Relaxed surfaces of LiBa2ReO6 (Fm-3m)

Miller indices refer to the conventional cell with roughly a = 8.2 Å. A slab's termination, or an adsorbate's site, needn't be the most stable one. Unless it was free, the lattice is the bulk crystal's, which may come from another functional.

A (100) slab (12 Ba, 6 Li, 36 O and 6 Re atoms), relaxed in r2SCAN+rVV10:
60
Lattice="8.0796 0 0 0 8.0796 0 0 0 27.9194" pbc="T T F"
O 4.233 0 8.027
O 7.886 4.04 8.027
Ba 6.06 2.02 8.247
Ba 6.06 6.06 8.247
Re 3.89 0 9.811
O 6.057 0 9.835
Re 0.15 4.04 9.811
O 6.062 4.04 9.835
O 2.112 0 9.883
O 4.074 1.862 9.909
O 8.045 2.178 9.909
O 1.928 4.04 9.883
O 8.045 5.901 9.909
O 4.074 6.218 9.909
Li 8.039 0 10.163
Li 4.08 4.04 10.163
O 4.087 0 11.703
O 8.033 4.04 11.703
Ba 2.02 2.02 11.917
Ba 6.06 2.02 11.917
Ba 2.02 6.06 11.917
Ba 6.06 6.06 11.917
O 0.048 0 12.082
O 3.992 4.04 12.082
Re 0.017 0 13.96
O 1.904 0 13.96
Li 4.049 0 13.96
O 6.228 0 13.96
O 0.015 1.876 13.96
O 4.025 2.163 13.96
O 2.136 4.04 13.96
Re 4.023 4.04 13.96
O 5.892 4.04 13.96
Li 8.071 4.04 13.96
O 4.025 5.916 13.96
O 0.015 6.203 13.96
O 0.048 0 15.837
O 3.992 4.04 15.837
Ba 2.02 2.02 16.002
Ba 6.06 2.02 16.002
Ba 2.02 6.06 16.002
Ba 6.06 6.06 16.002
O 4.087 0 16.217
O 8.033 4.04 16.217
Li 8.039 0 17.756
Li 4.08 4.04 17.756
O 2.112 0 18.037
O 4.074 1.862 18.01
O 8.045 2.178 18.01
O 1.928 4.04 18.037
O 8.045 5.901 18.01
O 4.074 6.218 18.01
Re 3.89 0 18.108
O 6.057 0 18.084
Re 0.15 4.04 18.108
O 6.062 4.04 18.084
Ba 6.06 2.02 19.672
Ba 6.06 6.06 19.672
O 4.233 0 19.893
O 7.886 4.04 19.893

A (100) slab (12 Ba, 6 Li, 36 O and 6 Re atoms), relaxed in r2SCAN+rVV10 with the first 20 atoms held:
60
Lattice="5.7131 0 0 0 11.4263 0 0 0 26.0404" pbc="T T F"
Re 0 0 11.94
O 1.329 1.329 11.94
O 4.384 1.329 11.94
Li 2.857 2.857 11.94
O 1.329 4.384 11.94
O 4.384 4.384 11.94
Re 0 5.713 11.94
O 1.329 7.042 11.94
O 4.384 7.042 11.94
Li 2.857 8.57 11.94
O 1.329 10.098 11.94
O 4.384 10.098 11.94
O 0 0 13.819
O 0 5.713 13.819
Ba 2.857 0 13.96
Ba 0 2.857 13.96
Ba 2.857 5.713 13.96
Ba 0 8.57 13.96
O 2.857 2.857 14.101
O 2.857 8.57 14.101
O 3.114 2.503 6.268
O 2.599 8.217 6.267
Re 2.555 3.046 7.785
O 1.327 4.322 7.788
Li 5.284 5.527 7.779
Re 3.158 8.758 7.784
O 4.388 10.031 7.789
Li 0.43 11.239 7.78
O 1.432 1.593 8.029
O 4.279 7.304 8.028
O 4.016 4.151 8.052
O 1.699 9.866 8.051
O 2.962 2.643 9.635
O 2.749 8.356 9.634
Ba 2.828 0.027 9.929
Ba 5.631 2.874 9.916
Ba 2.885 5.74 9.929
Ba 0.081 8.587 9.915
O 5.685 0.005 10.059
O 0.027 5.718 10.059
O 1.523 1.523 15.961
O 4.163 1.513 16.001
Re 2.847 2.846 15.985
O 1.514 4.163 16.001
O 4.17 4.169 16.023
O 1.523 7.236 15.962
O 4.164 7.227 16
Re 2.847 8.56 15.985
O 1.514 9.876 16.001
O 4.169 9.882 16.025
Li 5.687 5.686 16.238
Li 5.686 11.399 16.238
O 2.827 2.827 17.9
O 2.827 8.539 17.9
Ba 5.692 2.719 17.953
Ba 2.719 5.691 17.951
Ba 5.692 8.428 17.954
Ba 2.718 11.404 17.953
O 0.18 0.181 18.24
O 0.176 5.892 18.241

A (100) slab (20 Ba, 10 Li, 60 O and 10 Re atoms), relaxed in r2SCAN+rVV10 with the first 28 atoms held:
100
Lattice="8.0796 0 0 0 8.0796 0 0 0 35.999" pbc="T T F"
O 0 0 15.839
O 4.04 4.04 15.839
Ba 2.02 2.02 15.98
Ba 6.06 2.02 15.98
Ba 2.02 6.06 15.98
Ba 6.06 6.06 15.98
O 4.04 0 16.12
O 0 4.04 16.12
Li 0 0 18
O 2.161 0 18
Re 4.04 0 18
O 5.919 0 18
O 4.04 1.879 18
O 0 2.161 18
Re 0 4.04 18
O 1.879 4.04 18
Li 4.04 4.04 18
O 6.201 4.04 18
O 0 5.919 18
O 4.04 6.201 18
O 4.04 0 19.879
O 0 4.04 19.879
Ba 2.02 2.02 20.019
Ba 6.06 2.02 20.019
Ba 2.02 6.06 20.019
Ba 6.06 6.06 20.019
O 0 0 20.16
O 4.04 4.04 20.16
O 4.227 0 8.02
O 7.892 4.04 8.02
Ba 6.06 2.02 8.241
Ba 6.06 6.06 8.241
Re 3.886 0 9.804
O 6.054 0 9.827
Re 0.153 4.04 9.804
O 6.066 4.04 9.827
O 2.108 0 9.878
O 4.072 1.861 9.903
O 8.048 2.179 9.903
O 1.931 4.04 9.878
O 8.048 5.901 9.903
O 4.072 6.219 9.903
Li 8.036 0 10.165
Li 4.083 4.04 10.165
O 4.08 0 11.698
O 8.039 4.04 11.698
Ba 2.02 2.02 11.914
Ba 6.06 2.02 11.909
Ba 2.02 6.06 11.914
Ba 6.06 6.06 11.909
O 0.035 0 12.083
O 4.005 4.04 12.083
Li 4.046 0 13.939
Li 8.073 4.04 13.939
Re 0.005 0 13.966
O 1.888 0 13.961
O 6.211 0 13.953
O 0.007 1.878 13.957
O 4.033 2.162 13.957
O 2.151 4.04 13.961
Re 4.035 4.04 13.966
O 5.908 4.04 13.953
O 4.033 5.918 13.957
O 0.007 6.202 13.957
Re 0.005 0 22.033
O 1.888 0 22.038
O 6.211 0 22.046
O 0.007 1.878 22.042
O 4.033 2.162 22.042
O 2.151 4.04 22.038
Re 4.035 4.04 22.033
O 5.908 4.04 22.046
O 4.033 5.918 22.042
O 0.007 6.202 22.042
Li 4.046 0 22.06
Li 8.073 4.04 22.06
O 0.035 0 23.916
O 4.005 4.04 23.916
Ba 2.02 2.02 24.085
Ba 6.06 2.02 24.09
Ba 2.02 6.06 24.085
Ba 6.06 6.06 24.09
O 4.08 0 24.302
O 8.039 4.04 24.302
Li 8.036 0 25.834
Li 4.083 4.04 25.834
O 2.108 0 26.121
O 4.072 1.861 26.096
O 8.048 2.179 26.096
O 1.931 4.04 26.121
O 8.048 5.901 26.096
O 4.072 6.219 26.096
Re 3.886 0 26.195
O 6.054 0 26.172
Re 0.153 4.04 26.195
O 6.066 4.04 26.172
Ba 6.06 2.02 27.758
Ba 6.06 6.06 27.758
O 4.227 0 27.979
O 7.892 4.04 27.979
